Relaxed structures from a DFT study of EtSH adsorbed on bare α-Al2O3(0001)

They can include metastable forms and reference structures, such as a clean host or a free molecule. Learned potentials proposed many of the starting structures, and made any amorphous part.

A slab (Al56C2H6O84S), relaxed in r2SCAN+rVV10 with the first 35 atoms held:
149
Lattice="12.5758 0 0 -6.2879 10.891 0 0 0 28" pbc="T T F"
Al 0.001 0 5
Al 8.085 1.556 5
Al 3.594 3.112 5
Al -0.897 4.668 5
Al 7.187 6.224 5
Al 2.696 7.78 5
Al -1.796 9.335 5
O 11.002 0.59 5.137
O 1.299 1.069 5.137
O 3.871 1.453 5.137
O 6.511 2.146 5.137
O 9.383 2.625 5.137
O -0.621 3.009 5.137
O 2.019 3.702 5.137
O 4.892 4.181 5.137
O 7.464 4.565 5.137
O -2.472 5.258 5.137
O 0.401 5.737 5.137
O 2.972 6.121 5.137
O 5.612 6.814 5.137
O -4.091 7.293 5.137
O -1.519 7.677 5.137
O 1.121 8.369 5.137
O 3.994 8.848 5.137
O 6.565 9.233 5.137
O -3.37 9.925 5.137
O -0.498 10.404 5.137
O 2.074 10.789 5.137
Al 5.391 1.038 6.002
Al 0.899 2.594 6.002
Al 8.984 4.149 6.002
Al 4.492 5.705 6.002
Al 0.001 7.261 6.002
Al -4.49 8.817 6.002
Al 3.594 10.373 6.002
Al 2.694 0.52 6.284
Al 10.782 2.074 6.284
Al 6.289 3.631 6.284
Al 1.797 5.185 6.284
Al -2.694 6.742 6.283
Al 5.391 8.299 6.284
Al 0.899 9.854 6.284
O 4.278 0.062 7.282
O 6.792 0.562 7.283
O 9.593 0.934 7.283
O -0.216 1.618 7.278
O 2.302 2.116 7.278
O 5.102 2.493 7.284
O 7.868 3.173 7.284
O 10.379 3.674 7.276
O 0.612 4.048 7.278
O 3.383 4.734 7.278
O 5.895 5.229 7.283
O 8.695 5.602 7.281
O -1.113 6.285 7.282
O 1.405 6.786 7.285
O 4.205 7.158 7.284
O 6.971 7.839 7.283
O -3.087 8.338 7.284
O -0.287 8.713 7.285
O 2.479 9.397 7.284
O 4.996 9.896 7.283
O -4.777 10.263 7.277
Al 0.006 0.003 8.176
Al 8.086 1.556 8.179
Al 3.587 3.115 8.175
Al -0.899 4.661 8.171
Al 7.189 6.222 8.179
Al 2.698 7.782 8.18
Al -1.797 9.337 8.179
Al 5.388 1.04 8.578
Al 0.898 2.592 8.608
Al 8.984 4.148 8.58
Al 4.493 5.705 8.575
Al 0.001 7.258 8.575
Al -4.492 8.817 8.582
Al 3.598 10.376 8.583
O 8.376 0.104 9.48
O 11.175 0.477 9.48
O 1.114 0.956 9.456
O 3.885 1.66 9.479
O 6.679 2.031 9.484
O 9.199 2.535 9.485
O -0.627 3.226 9.454
O 2.209 3.598 9.454
O 4.708 4.1 9.491
O 7.478 4.77 9.48
O -2.304 5.143 9.479
O 0.217 5.649 9.479
O 2.991 6.322 9.491
O 5.78 6.697 9.486
O 8.3 7.199 9.48
O -1.501 7.881 9.485
O 1.289 8.249 9.489
O 3.806 8.757 9.48
O 6.58 9.435 9.482
O -3.199 9.81 9.483
O -0.684 10.317 9.483
Al 2.678 0.534 10.478
Al 10.803 2.078 10.482
Al 6.286 3.629 10.48
Al 1.789 5.163 10.471
Al -2.692 6.736 10.477
Al 5.394 8.307 10.479
Al 0.901 9.857 10.479
Al -0.886 4.649 10.747
Al 0.008 0.022 10.759
Al 8.094 1.557 10.76
Al 3.569 3.105 10.757
Al 7.191 6.224 10.761
Al 2.696 7.776 10.765
Al -1.802 9.342 10.762
O 6.97 0.449 11.622
O 9.613 1.144 11.626
O -0.379 1.545 11.609
O 2.442 2.009 11.599
O 5.1 2.699 11.624
O 7.683 3.077 11.625
O -2.01 3.561 11.636
O 0.628 4.222 11.593
O 3.188 4.631 11.64
O 6.074 5.112 11.624
O 8.71 5.808 11.625
O -1.294 6.179 11.617
O 1.576 6.66 11.632
O 4.217 7.368 11.624
O 6.787 7.747 11.624
O -2.915 8.224 11.624
O -0.278 8.925 11.622
O 2.298 9.304 11.625
O 5.176 9.791 11.622
O -4.768 10.48 11.633
O -2.203 10.866 11.626
Al 5.391 1.04 11.707
Al 8.985 4.146 11.726
Al 4.496 5.703 11.667
Al -0.002 7.262 11.685
Al -4.491 8.818 11.734
Al 3.599 10.375 11.744
Al 0.895 2.593 12.062
H 1.918 4.921 13.662
H -0.568 5.102 13.852
H 2.427 2.411 14.35
S 1.139 2.789 14.456
C 1.41 4.608 14.573
C 0.065 5.289 14.721
H 0.226 6.368 14.8
H 2.045 4.762 15.445
H -0.461 4.966 15.621

A slab (Al56C2H6O84S), relaxed in r2SCAN+rVV10 with the first 35 atoms held:
149
Lattice="12.5758 0 0 -6.2879 10.891 0 0 0 28" pbc="T T F"
Al 0.001 0 5
Al 8.085 1.556 5
Al 3.594 3.112 5
Al -0.897 4.668 5
Al 7.187 6.224 5
Al 2.696 7.78 5
Al -1.796 9.335 5
O 11.002 0.59 5.137
O 1.299 1.069 5.137
O 3.871 1.453 5.137
O 6.511 2.146 5.137
O 9.383 2.625 5.137
O -0.621 3.009 5.137
O 2.019 3.702 5.137
O 4.892 4.181 5.137
O 7.464 4.565 5.137
O -2.472 5.258 5.137
O 0.401 5.737 5.137
O 2.972 6.121 5.137
O 5.612 6.814 5.137
O -4.091 7.293 5.137
O -1.519 7.677 5.137
O 1.121 8.369 5.137
O 3.994 8.848 5.137
O 6.565 9.233 5.137
O -3.37 9.925 5.137
O -0.498 10.404 5.137
O 2.074 10.789 5.137
Al 5.391 1.038 6.002
Al 0.899 2.594 6.002
Al 8.984 4.149 6.002
Al 4.492 5.705 6.002
Al 0.001 7.261 6.002
Al -4.49 8.817 6.002
Al 3.594 10.373 6.002
Al 2.696 0.517 6.284
Al 10.78 2.075 6.283
Al 6.29 3.631 6.283
Al 1.797 5.187 6.284
Al -2.695 6.744 6.285
Al 5.392 8.298 6.284
Al 0.898 9.854 6.284
O 4.282 0.066 7.277
O 6.795 0.562 7.283
O 9.594 0.934 7.283
O -0.216 1.616 7.283
O 2.301 2.118 7.282
O 5.104 2.492 7.283
O 7.871 3.172 7.282
O 10.388 3.671 7.285
O 0.61 4.045 7.284
O 3.377 4.729 7.284
O 5.894 5.228 7.281
O 8.698 5.595 7.276
O -1.112 6.286 7.282
O 1.402 6.784 7.283
O 4.201 7.158 7.284
O 6.97 7.841 7.278
O -3.088 8.34 7.278
O -0.288 8.715 7.284
O 2.48 9.397 7.284
O 4.99 9.898 7.277
O -4.778 10.272 7.279
Al 8.087 1.557 8.179
Al 3.596 3.111 8.179
Al -0.898 4.671 8.18
Al 7.193 6.226 8.172
Al 2.693 7.78 8.18
Al -1.801 9.339 8.177
Al 6.289 10.883 8.172
Al 5.392 1.036 8.579
Al 0.898 2.591 8.573
Al 8.985 4.15 8.583
Al 4.495 5.707 8.578
Al -0.004 7.264 8.583
Al -4.489 8.815 8.608
Al 3.594 10.372 8.577
O 8.379 0.102 9.484
O 11.167 0.471 9.49
O 1.114 0.982 9.48
O 3.887 1.659 9.482
O 6.683 2.031 9.483
O 9.2 2.532 9.48
O -0.601 3.209 9.49
O 2.185 3.583 9.486
O 4.705 4.091 9.482
O 7.478 4.767 9.479
O -2.299 5.143 9.484
O 0.214 5.646 9.479
O 2.989 6.328 9.485
O 5.781 6.698 9.476
O 8.302 7.179 9.454
O -1.509 7.885 9.482
O 1.294 8.255 9.48
O 3.812 8.764 9.491
O 6.56 9.45 9.454
O -3.18 9.822 9.455
O -0.68 10.319 9.486
Al 2.693 0.497 10.47
Al 10.782 2.071 10.482
Al 6.294 3.636 10.477
Al 1.794 5.191 10.479
Al -2.71 6.761 10.484
Al 5.415 8.299 10.475
Al 0.893 9.852 10.479
Al 8.088 1.558 10.761
Al 3.595 3.107 10.761
Al -0.905 4.678 10.762
Al 7.198 6.24 10.751
Al 2.7 7.781 10.764
Al -1.82 9.33 10.762
Al -6.27 10.871 10.751
O 6.972 0.447 11.624
O 9.608 1.143 11.625
O -0.392 1.508 11.628
O 2.474 1.994 11.621
O 5.117 2.699 11.623
O 7.687 3.08 11.625
O -2.014 3.558 11.626
O 0.619 4.261 11.621
O 3.192 4.634 11.621
O 6.076 5.122 11.619
O 8.706 5.811 11.631
O -1.305 6.2 11.627
O 1.575 6.675 11.624
O 4.224 7.368 11.63
O 6.809 7.763 11.59
O -2.948 8.238 11.616
O -0.287 8.923 11.623
O 2.293 9.302 11.624
O 5.182 9.78 11.647
O -4.754 10.445 11.592
O -2.198 10.86 11.634
Al 5.396 1.037 11.709
Al 0.898 2.597 11.665
Al 8.985 4.151 11.742
Al 4.495 5.704 11.71
Al -0.003 7.266 11.747
Al 3.598 10.371 11.686
Al -4.496 8.815 12.063
H 0.398 0.128 13.822
H 2.856 0.433 13.766
H 6.344 8.519 14.111
S -4.974 8.889 14.426
C 2.335 0.517 14.72
C -5.284 10.684 14.664
H 2.158 1.578 14.912
H 2.967 0.133 15.523
H -5.846 10.776 15.593

A slab (Al56C2H6O84S), relaxed in r2SCAN+rVV10 with the first 35 atoms held:
149
Lattice="12.5758 0 0 -6.2879 10.891 0 0 0 28" pbc="T T F"
Al 0.001 0 5
Al 8.085 1.556 5
Al 3.594 3.112 5
Al -0.897 4.668 5
Al 7.187 6.224 5
Al 2.696 7.78 5
Al -1.796 9.335 5
O 11.002 0.59 5.137
O 1.299 1.069 5.137
O 3.871 1.453 5.137
O 6.511 2.146 5.137
O 9.383 2.625 5.137
O -0.621 3.009 5.137
O 2.019 3.702 5.137
O 4.892 4.181 5.137
O 7.464 4.565 5.137
O -2.472 5.258 5.137
O 0.401 5.737 5.137
O 2.972 6.121 5.137
O 5.612 6.814 5.137
O -4.091 7.293 5.137
O -1.519 7.677 5.137
O 1.121 8.369 5.137
O 3.994 8.848 5.137
O 6.565 9.233 5.137
O -3.37 9.925 5.137
O -0.498 10.404 5.137
O 2.074 10.789 5.137
Al 5.391 1.038 6.002
Al 0.899 2.594 6.002
Al 8.984 4.149 6.002
Al 4.492 5.705 6.002
Al 0.001 7.261 6.002
Al -4.49 8.817 6.002
Al 3.594 10.373 6.002
Al 2.694 0.52 6.284
Al 10.782 2.075 6.284
Al 6.289 3.631 6.283
Al 1.796 5.185 6.284
Al -2.694 6.741 6.284
Al 5.391 8.299 6.284
Al 0.899 9.854 6.283
O 4.278 0.06 7.283
O 6.792 0.562 7.284
O 9.594 0.933 7.282
O -0.216 1.618 7.278
O 2.302 2.115 7.278
O 5.102 2.492 7.282
O 7.867 3.172 7.284
O 10.38 3.674 7.277
O 0.612 4.048 7.278
O 3.383 4.734 7.277
O 5.894 5.229 7.282
O 8.694 5.602 7.282
O -1.113 6.286 7.282
O 1.404 6.786 7.284
O 4.204 7.158 7.284
O 6.971 7.839 7.283
O -3.088 8.339 7.283
O -0.287 8.715 7.285
O 2.48 9.397 7.282
O 4.998 9.895 7.284
O -4.778 10.262 7.277
Al 0.006 0.004 8.175
Al 8.088 1.556 8.179
Al 3.588 3.116 8.171
Al -0.898 4.662 8.175
Al 7.187 6.221 8.179
Al 2.697 7.782 8.179
Al -1.797 9.333 8.179
Al 5.389 1.039 8.574
Al 0.897 2.594 8.608
Al 8.985 4.148 8.583
Al 4.491 5.706 8.577
Al 0.001 7.257 8.581
Al -4.492 8.816 8.577
Al 3.598 10.375 8.582
O 8.376 0.103 9.479
O 11.176 0.476 9.48
O 1.112 0.955 9.453
O 3.888 1.657 9.476
O 6.677 2.029 9.486
O 9.198 2.533 9.483
O -0.626 3.224 9.457
O 2.21 3.6 9.453
O 4.707 4.098 9.487
O 7.475 4.771 9.479
O -2.304 5.145 9.479
O 0.216 5.646 9.478
O 2.99 6.321 9.491
O 5.781 6.697 9.483
O 8.3 7.202 9.484
O -1.505 7.885 9.48
O 1.293 8.253 9.483
O 3.808 8.757 9.48
O 6.585 9.433 9.489
O -3.203 9.809 9.485
O -0.685 10.32 9.489
Al 2.678 0.534 10.465
Al 10.802 2.08 10.482
Al 6.285 3.631 10.479
Al 1.786 5.165 10.479
Al -2.69 6.735 10.478
Al 5.391 8.304 10.479
Al 0.903 9.853 10.479
Al 3.569 3.108 10.748
Al 0.006 0.023 10.76
Al 8.096 1.557 10.761
Al -0.887 4.652 10.755
Al 7.187 6.22 10.761
Al 2.693 7.775 10.762
Al -1.8 9.337 10.764
O 6.973 0.447 11.622
O 9.613 1.143 11.626
O -0.379 1.543 11.612
O 2.437 2.009 11.578
O 5.099 2.698 11.62
O 7.683 3.079 11.625
O -2.014 3.558 11.63
O 0.626 4.228 11.602
O 3.187 4.624 11.649
O 6.068 5.111 11.624
O 8.707 5.806 11.624
O -1.295 6.182 11.62
O 1.575 6.663 11.627
O 4.215 7.367 11.624
O 6.782 7.742 11.623
O -2.915 8.223 11.624
O -0.277 8.92 11.624
O 2.299 9.303 11.624
O 5.177 9.79 11.623
O -4.767 10.481 11.637
O -2.207 10.864 11.629
Al 5.393 1.036 11.678
Al 8.985 4.147 11.743
Al 4.489 5.704 11.688
Al -0.001 7.257 11.732
Al -4.495 8.814 11.693
Al 3.599 10.373 11.742
Al 0.893 2.598 12.054
H 2.378 0.719 13.638
H 4.246 2.337 14
H 2.241 3.649 14.051
S 1.316 2.732 14.41
C 2.453 1.286 14.566
C 3.878 1.724 14.827
H 4.513 0.838 14.913
H 2.044 0.704 15.393
H 3.97 2.296 15.751

A slab (Al56C2H6O84S), relaxed in r2SCAN+rVV10 with the first 35 atoms held:
149
Lattice="12.5758 0 0 -6.2879 10.891 0 0 0 28" pbc="T T F"
Al 0.001 0 5
Al 8.085 1.556 5
Al 3.594 3.112 5
Al -0.897 4.668 5
Al 7.187 6.224 5
Al 2.696 7.78 5
Al -1.796 9.335 5
O 11.002 0.59 5.137
O 1.299 1.069 5.137
O 3.871 1.453 5.137
O 6.511 2.146 5.137
O 9.383 2.625 5.137
O -0.621 3.009 5.137
O 2.019 3.702 5.137
O 4.892 4.181 5.137
O 7.464 4.565 5.137
O -2.472 5.258 5.137
O 0.401 5.737 5.137
O 2.972 6.121 5.137
O 5.612 6.814 5.137
O -4.091 7.293 5.137
O -1.519 7.677 5.137
O 1.121 8.369 5.137
O 3.994 8.848 5.137
O 6.565 9.233 5.137
O -3.37 9.925 5.137
O -0.498 10.404 5.137
O 2.074 10.789 5.137
Al 5.391 1.038 6.002
Al 0.899 2.594 6.002
Al 8.984 4.149 6.002
Al 4.492 5.705 6.002
Al 0.001 7.261 6.002
Al -4.49 8.817 6.002
Al 3.594 10.373 6.002
Al 2.698 0.519 6.284
Al 10.78 2.075 6.283
Al 6.288 3.629 6.284
Al 1.798 5.186 6.284
Al -2.694 6.743 6.284
Al 5.391 8.298 6.284
Al 0.897 9.855 6.284
O 4.276 0.062 7.279
O 6.794 0.559 7.279
O 9.593 0.935 7.283
O -0.217 1.617 7.284
O 2.295 2.119 7.277
O 5.104 2.491 7.278
O 7.875 3.178 7.277
O 10.386 3.673 7.282
O 0.609 4.046 7.282
O 3.379 4.729 7.282
O 5.896 5.23 7.283
O 8.696 5.603 7.284
O -1.113 6.283 7.284
O 1.403 6.783 7.283
O 4.205 7.158 7.284
O 6.972 7.842 7.282
O -3.087 8.339 7.283
O -0.286 8.707 7.278
O 2.481 9.396 7.283
O 4.995 9.897 7.284
O -4.779 10.269 7.282
Al 0.003 0 8.179
Al 8.079 1.561 8.172
Al 3.593 3.106 8.175
Al -0.897 4.666 8.179
Al 7.188 6.226 8.179
Al 2.695 7.777 8.178
Al -1.79 9.339 8.175
Al 5.389 1.038 8.608
Al 0.9 2.593 8.582
Al 8.983 4.15 8.577
Al 4.493 5.701 8.581
Al 0 7.26 8.578
Al -4.487 8.819 8.58
Al 3.591 10.374 8.575
O 8.378 0.102 9.48
O 11.167 0.473 9.488
O 1.112 0.978 9.482
O 3.866 1.669 9.456
O 6.702 2.043 9.454
O 9.2 2.541 9.487
O -0.608 3.215 9.48
O 2.188 3.588 9.481
O 4.708 4.089 9.478
O 7.482 4.767 9.49
O -2.304 5.141 9.485
O 0.215 5.646 9.483
O 2.986 6.328 9.479
O 5.785 6.697 9.481
O 8.3 7.203 9.48
O -1.5 7.878 9.488
O 1.287 8.253 9.486
O 3.807 8.762 9.486
O 6.58 9.439 9.48
O -3.198 9.811 9.478
O -0.683 10.292 9.456
Al 2.716 0.524 10.478
Al 10.776 2.076 10.481
Al 6.279 3.61 10.48
Al 1.803 5.179 10.478
Al -2.693 6.749 10.48
Al 5.394 8.297 10.478
Al 0.881 9.87 10.474
Al 0.01 0.002 10.761
Al 8.061 1.553 10.75
Al 3.608 3.095 10.757
Al -0.895 4.666 10.762
Al 7.184 6.22 10.761
Al 2.692 7.78 10.76
Al -1.789 9.357 10.758
O 6.932 0.458 11.595
O 9.589 1.145 11.627
O -0.401 1.524 11.626
O 2.478 2.002 11.63
O 5.123 2.67 11.604
O 7.683 3.073 11.641
O -2.014 3.558 11.625
O 0.624 4.252 11.625
O 3.198 4.626 11.621
O 6.067 5.108 11.626
O 8.707 5.815 11.623
O -1.3 6.19 11.624
O 1.578 6.668 11.623
O 4.215 7.363 11.622
O 6.788 7.747 11.623
O -2.908 8.236 11.624
O -0.277 8.928 11.642
O 2.288 9.308 11.62
O 5.175 9.782 11.622
O -4.76 10.479 11.625
O -2.181 10.878 11.605
Al 0.902 2.592 11.738
Al 8.983 4.152 11.683
Al 4.491 5.701 11.736
Al 0 7.262 11.699
Al -4.487 8.818 11.73
Al 3.597 10.375 11.68
Al 5.381 1.038 12.053
H 7.595 1.867 13.809
H 1.596 10.263 13.755
S 5.483 0.972 14.446
H -0.792 10.516 14.47
H 9.135 0.157 14.746
C 7.298 1.241 14.652
C 1.778 10.828 14.671
H 1.505 10.214 15.531
H 7.409 1.802 15.578
